Relaxed structures from a DFT study of these cases:
- solid W(C2HF6P)(CO)5 (C2HF6P has SMILES FC(F)(F)PC(F)(F)F); molecular crystal, 2 formula units per primitive cell
- gaseous W(C2HF6P)(CO)5 (C2HF6P has SMILES FC(F)(F)PC(F)(F)F); 2 formula units per primitive cell

They can include metastable forms, forms that only their symmetry keeps from distorting, and reference structures, such as a clean host or a free molecule. Many lattices were held, and may come from another functional.

The crystal (W(C2HF6P)(CO)5), relaxed in rev-vdW-DF2 with the lattice free:
{"group": "P-1", "cell": {"a": 6.483, "b": 6.993, "c": 15.241, "alpha": 77.58, "beta": 79.92, "gamma": 68.36}, "sites": [["C", "2i", 0.0187, 0.2621, 0.4391], ["C", "2i", 0.0808, 0.6103, 0.3188], ["C", "2i", 0.1174, 0.2543, 0.2456], ["C", "2i", 0.1317, 0.1617, 0.8789], ["C", "2i", 0.3164, 0.739, 0.6634], ["C", "2i", 0.3246, 0.4653, 0.8985], ["C", "2i", 0.3668, 0.3671, 0.5942], ["F", "2i", 0.087, 0.724, 0.1021], ["F", "2i", 0.1254, 0.6012, 0.928], ["F", "2i", 0.1401, 0.0187, 0.8286], ["F", "2i", 0.2152, 0.0559, 0.9577], ["F", "2i", 0.4168, 0.3318, 0.9713], ["F", "2i", 0.4618, 0.5761, 0.8602], ["H", "2i", 0.4965, 0.8216, 0.193], ["O", "2i", 0.1, 0.1643, 0.504], ["O", "2i", 0.2013, 0.702, 0.3135], ["O", "2i", 0.2525, 0.1516, 0.1978], ["O", "2i", 0.4255, 0.8411, 0.658], ["O", "2i", 0.4928, 0.7393, 0.4503], ["P", "2i", 0.2885, 0.3342, 0.808], ["W", "2i", 0.1211, 0.5592, 0.6728]]}

A free molecule (7 C, 6 F, 1 H, 5 O, 1 P and 1 W atoms), relaxed in rev-vdW-DF2:
21
pbc="F F F"
H 0.041 -0.111 2.403
O -1.866 3.054 -0.357
O 2.348 2.611 1.27
O -1.283 -0.704 -2.856
O 3.004 -0.972 -1.47
O 1.537 2.835 -3.2
F -2.706 0.459 1.346
F -2.571 -1.396 0.164
F -2.392 -1.464 2.354
F -0.056 -2.934 2.172
F 1.785 -2.175 1.25
F 0.128 -2.886 -0.017
C -1.007 2.29 -0.505
C 1.699 2.026 0.506
C -0.629 -0.1 -2.113
C 2.111 -0.28 -1.215
C 1.172 2.158 -2.331
C -2.074 -0.746 1.249
C 0.427 -2.218 1.127
P -0.209 -0.425 1.038
W 0.54 0.979 -0.816

A free molecule (7 C, 6 F, 1 H, 5 O, 1 P and 1 W atoms), relaxed in rev-vdW-DF2:
21
pbc="F F F"
H 0.042 -0.472 2.333
O 0.426 -1.291 -2.99
O -3.019 -1.987 -0.096
O 0.857 2.937 -1.493
O -2.527 2.273 1.458
O -3.141 1.464 -2.959
F 0.191 -2.947 0.599
F 2.044 -2.121 -0.26
F 1.891 -2.475 1.904
F 2.816 0.765 0.257
F 2.779 0.157 2.368
F 1.652 1.928 1.722
C -0.108 -0.661 -2.176
C -2.309 -1.1 -0.33
C 0.169 2.045 -1.22
C -2.003 1.622 0.653
C -2.381 1.107 -2.158
C 1.207 -2.063 0.808
C 2.03 0.669 1.36
P 0.452 -0.323 0.978
W -1.066 0.472 -0.759
